Relaxed crystal structures

SnTe (Pnma), relaxed in rev-vdW-DF2:
{"group": "Pnma", "cell": {"a": 12.268, "b": 4.495, "c": 4.648}, "sites": [["Sn", "4c", 0.1199, 0.25, 0.0792], ["Te", "4c", 0.3603, 0.25, 0.0181]]}

SnTe (Fm-3m), relaxed in rev-vdW-DF2:
{"group": "Fm-3m", "cell": {"a": 6.376}, "sites": [["Sn", "4a", 0, 0, 0], ["Te", "4b", 0.5, 0.5, 0.5]]}

SnGeTe2 (R3m), relaxed in rev-vdW-DF2:
{"group": "R3m", "cell": {"a": 4.349, "c": 21.987}, "sites": [["Ge", "3a", 0, 0, 0], ["Sn", "3a", 0, 0, 0.4997], ["Te", "3a", 0, 0, 0.7329], ["Te", "3a", 0, 0, 0.2442]]}

SnSbAsTe (R3m), relaxed in rev-vdW-DF2:
{"group": "R3m", "cell": {"a": 4.248, "c": 22.373}, "sites": [["Sb", "3a", 0, 0, 0], ["Sn", "3a", 0, 0, 0.4835], ["As", "3a", 0, 0, 0.7271], ["Te", "3a", 0, 0, 0.2263]]}

Sn3Ge2As2Te5 (P3m1), relaxed in rev-vdW-DF2:
{"group": "P3m1", "cell": {"a": 4.255, "c": 22.004}, "sites": [["As", "1a", 0, 0, 0], ["As", "1b", "1/3", "2/3", 0.0518], ["Sn", "1c", "2/3", "1/3", 0.1406], ["Te", "1a", 0, 0, 0.2194], ["Ge", "1b", "1/3", "2/3", 0.3117], ["Te", "1c", "2/3", "1/3", 0.3789], ["Sn", "1a", 0, 0, 0.4827], ["Te", "1b", "1/3", "2/3", 0.5614], ["Ge", "1c", "2/3", "1/3", 0.654], ["Te", "1a", 0, 0, 0.7207], ["Sn", "1b", "1/3", "2/3", 0.8258], ["Te", "1c", "2/3", "1/3", 0.9036]]}

Sn6As2Te3 (R-3m), relaxed in rev-vdW-DF2:
{"group": "R-3m", "cell": {"a": 4.364, "c": 58.567}, "sites": [["Te", "3a", 0, 0, 0], ["Sn", "6c", 0, 0, 0.3658], ["Te", "6c", 0, 0, 0.7314], ["Sn", "6c", 0, 0, 0.0972], ["As", "6c", 0, 0, 0.4586], ["Sn", "6c", 0, 0, 0.8153]]}

Sn3Ge2As2Te5 (Cm), relaxed in rev-vdW-DF2:
{"group": "Cm", "cell": {"a": 7.663, "b": 12.853, "c": 7.447, "beta": 109.41}, "sites": [["As", "2a", 0.99, 0, 0.011], ["Ge", "4b", 0.0422, 0.3419, 0.0105], ["As", "2a", 0.8031, 0, 0.2293], ["Te", "4b", 0.8082, 0.3354, 0.2378], ["Sn", "2a", 0.5427, 0, 0.5047], ["Sn", "4b", 0.5222, 0.3424, 0.4821], ["Te", "2a", 0.3223, 0, 0.7687], ["Te", "4b", 0.3195, 0.3289, 0.7708]]}

SnGeTe2 (Pmn21), relaxed in rev-vdW-DF2:
{"group": "Pmn2_1", "cell": {"a": 4.357, "b": 12.035, "c": 4.594}, "sites": [["Sn", "2a", 0, 0.1314, 0.075], ["Te", "2a", 0, 0.8863, 0.0364], ["Ge", "2a", 0, 0.3828, 0.5651], ["Te", "2a", 0, 0.6084, 0.469]]}

SnGeTe2 (Cm), relaxed in rev-vdW-DF2:
{"group": "Cm", "cell": {"a": 7.714, "b": 4.351, "c": 7.563, "beta": 109.11}, "sites": [["Ge", "2a", 0, 0, 0], ["Sn", "2a", 0.5079, 0, 0.5001], ["Te", "2a", 0.7808, 0, 0.2422], ["Te", "2a", 0.2924, 0, 0.7751]]}

SnBiAsTe (R3m), relaxed in rev-vdW-DF2:
{"group": "R3m", "cell": {"a": 4.315, "c": 22.416}, "sites": [["Bi", "3a", 0, 0, 0], ["Sn", "3a", 0, 0, 0.483], ["As", "3a", 0, 0, 0.7307], ["Te", "3a", 0, 0, 0.2259]]}

SnSbAsTe (P21/m), relaxed in optB86b-vdW:
{"group": "P2_1/m", "cell": {"a": 7.446, "b": 4.266, "c": 7.522, "beta": 109.07}, "sites": [["Sb", "2e", 0.9763, 0.25, 0.2044], ["As", "2e", 0.2447, 0.25, 1.0021], ["Sn", "2e", 0.4953, 0.25, 0.7578], ["Te", "2e", 0.7531, 0.25, 0.5019]]}

SnBiAsTe (P21/m), relaxed in rev-vdW-DF2:
{"group": "P2_1/m", "cell": {"a": 7.519, "b": 4.33, "c": 7.613, "beta": 109.14}, "sites": [["Bi", "2e", 0.9864, 0.25, 0.2185], ["As", "2e", 0.2521, 0.25, 0.0036], ["Sn", "2e", 0.5045, 0.25, 0.7724], ["Te", "2e", 0.7456, 0.25, 0.4999]]}
